Relaxed point defects in MoS2 (R3m)

Each is one defect in a periodic cell, named by the atoms that it adds and removes. Nearby atoms may have rearranged, and its site needn't be the most stable one. Unless it was free, the lattice is the bulk crystal's, which may come from another functional.

One Mo vacancy (Mo31S64, charge -4), relaxed in r2SCAN+rVV10:
95
Lattice="-12.7009 0 0 -6.3504 -10.9993 0 -6.3504 -3.6664 12.3877" pbc="T T T"
Mo -12.702 -10.999 0.005
Mo -14.303 -8.249 0.007
Mo -11.102 -8.248 0.007
Mo -7.906 -8.189 0.007
Mo -4.799 -8.19 0.009
Mo -12.702 -5.48 0.008
Mo -9.514 -5.482 0.006
Mo -6.351 -5.462 0.005
Mo -3.185 -5.484 0.006
Mo -7.916 -2.753 0.005
Mo -4.785 -2.753 0.005
Mo -11.061 -2.739 0.009
Mo -1.637 -2.737 0.009
Mo -9.505 -0.046 0.009
Mo -3.195 -0.041 0.008
S -15.919 -9.181 1.544
S -9.486 -9.18 1.543
S -6.353 -9.094 1.531
S -12.701 -3.618 1.546
S -11.064 -0.94 1.537
S -1.631 -0.933 1.535
S -12.702 -9.16 1.555
S -14.292 -6.408 1.555
S -11.111 -6.408 1.556
S -7.937 -6.375 1.565
S -4.764 -6.375 1.564
S -9.501 -3.669 1.564
S -6.349 -3.656 1.575
S -3.196 -3.668 1.561
S -7.914 -0.922 1.563
S -4.785 -0.919 1.56
S -19.051 -10.991 4.62
S -15.876 -10.997 4.626
S -12.7 -10.994 4.635
S -9.525 -10.997 4.625
S -17.466 -8.238 4.627
S -14.292 -8.243 4.634
S -11.109 -8.243 4.634
S -7.935 -8.238 4.628
S -15.878 -5.49 4.633
S -12.7 -5.487 4.634
S -9.523 -5.491 4.634
S -6.35 -5.49 4.64
S -14.292 -2.74 4.626
S -11.109 -2.74 4.627
S -7.937 -2.742 4.64
S -4.763 -2.742 4.64
Mo -19.051 -12.825 6.182
Mo -15.878 -12.823 6.191
Mo -12.701 -12.821 6.196
Mo -9.524 -12.823 6.19
Mo -17.462 -10.075 6.181
Mo -14.29 -10.077 6.189
Mo -11.112 -10.076 6.19
Mo -7.94 -10.075 6.181
Mo -15.878 -7.321 6.191
Mo -12.7 -7.325 6.187
Mo -9.524 -7.322 6.192
Mo -6.351 -7.326 6.19
Mo -14.293 -4.574 6.19
Mo -11.11 -4.574 6.191
Mo -7.942 -4.576 6.197
Mo -4.759 -4.576 6.196
S -19.051 -10.991 7.736
S -15.878 -10.99 7.747
S -9.524 -10.99 7.747
S -17.464 -8.243 7.746
S -14.288 -8.242 7.745
S -11.113 -8.241 7.746
S -7.938 -8.243 7.746
S -12.7 -5.492 7.746
S -14.287 -2.741 7.746
S -11.115 -2.741 7.747
S -12.701 -10.991 7.756
S -15.877 -5.491 7.758
S -9.524 -5.49 7.759
S -6.351 -5.492 7.757
S -7.938 -2.741 7.756
S -4.762 -2.741 7.755
S -19.052 -12.825 10.846
S -20.641 -10.075 10.847
S -17.462 -10.074 10.846
S -14.287 -10.044 10.836
S -11.113 -10.045 10.837
S -15.853 -7.333 10.837
S -12.699 -7.321 10.824
S -9.543 -7.333 10.84
S -14.268 -4.588 10.838
S -11.131 -4.585 10.84
S -22.268 -12.848 10.861
S -15.837 -12.846 10.859
S -12.704 -12.76 10.873
S -19.051 -7.285 10.859
S -17.418 -4.604 10.877
S -7.978 -4.598 10.878

One S vacancy (Mo32S63, charge -2, atomic moments summing to 1.7 μB), relaxed in r2SCAN+rVV10:
95
Lattice="-12.7009 0 0 -6.3504 -10.9993 0 -6.3504 -3.6664 12.3877" pbc="T T T"
S -15.879 -9.17 1.549
S -9.521 -9.17 1.55
S -6.35 -9.168 1.547
S -7.936 -6.416 1.542
S -4.763 -6.416 1.542
S -12.7 -3.665 1.549
S -9.523 -3.668 1.543
S -6.35 -3.669 1.54
S -3.177 -3.668 1.543
S -11.112 -0.919 1.548
S -7.936 -0.921 1.543
S -4.763 -0.921 1.543
S -1.587 -0.919 1.548
S -12.7 -9.172 1.552
S -14.291 -6.416 1.55
S -11.109 -6.416 1.551
S -19.051 -10.997 4.582
S -15.863 -11.001 4.614
S -12.7 -10.997 4.647
S -9.538 -11.001 4.613
S -17.458 -8.235 4.616
S -7.943 -8.235 4.614
S -6.35 -5.499 4.646
S -14.298 -2.762 4.614
S -11.104 -2.762 4.613
S -7.935 -2.753 4.642
S -4.765 -2.753 4.642
S -14.288 -8.248 4.657
S -11.113 -8.247 4.659
S -15.874 -5.501 4.651
S -12.7 -5.5 4.659
S -9.527 -5.501 4.652
Mo -17.481 -10.09 6.115
Mo -7.921 -10.09 6.114
Mo -12.701 -1.814 6.114
Mo -9.518 -12.826 6.18
Mo -14.295 -10.089 6.194
Mo -11.107 -10.089 6.195
Mo -19.053 -7.345 6.183
Mo -15.885 -7.335 6.196
Mo -12.701 -7.332 6.21
Mo -9.516 -7.335 6.198
Mo -14.29 -4.574 6.195
Mo -11.112 -4.573 6.198
Mo -7.937 -4.582 6.199
Mo -4.764 -4.583 6.199
Mo -9.534 -1.828 6.181
Mo -6.351 -1.834 6.196
S -15.95 -11 7.727
S -9.45 -11 7.726
S -17.501 -8.315 7.73
S -7.899 -8.319 7.731
S -6.35 -5.512 7.745
S -14.251 -2.681 7.727
S -11.152 -2.679 7.728
S -7.948 -2.743 7.742
S -4.754 -2.744 7.742
S -12.701 -11.004 7.753
S -14.301 -8.258 7.753
S -11.101 -8.258 7.754
S -15.88 -5.497 7.757
S -12.701 -5.485 7.755
S -9.522 -5.496 7.757
S -22.221 -12.833 10.824
S -19.05 -12.825 10.825
S -15.879 -12.833 10.824
S -12.699 -12.836 10.823
S -20.63 -10.09 10.824
S -17.47 -10.09 10.824
S -14.291 -10.088 10.818
S -11.108 -10.088 10.818
S -19.05 -7.339 10.823
S -15.879 -7.337 10.817
S -12.7 -7.335 10.815
S -9.52 -7.336 10.818
S -17.463 -4.585 10.822
S -14.288 -4.58 10.818
S -11.111 -4.581 10.819
S -7.936 -4.585 10.823
Mo -20.638 -11.918 12.384
Mo -17.464 -11.918 12.385
Mo -14.288 -11.919 12.377
Mo -11.113 -11.918 12.377
Mo -19.051 -9.169 12.383
Mo -15.877 -9.168 12.373
Mo -12.7 -9.168 12.37
Mo -9.524 -9.168 12.373
Mo -17.463 -6.418 12.377
Mo -14.289 -6.418 12.37
Mo -11.113 -6.419 12.371
Mo -7.937 -6.418 12.377
Mo -15.876 -3.668 12.377
Mo -12.7 -3.667 12.374
Mo -9.524 -3.668 12.377
Mo -6.349 -3.669 12.38
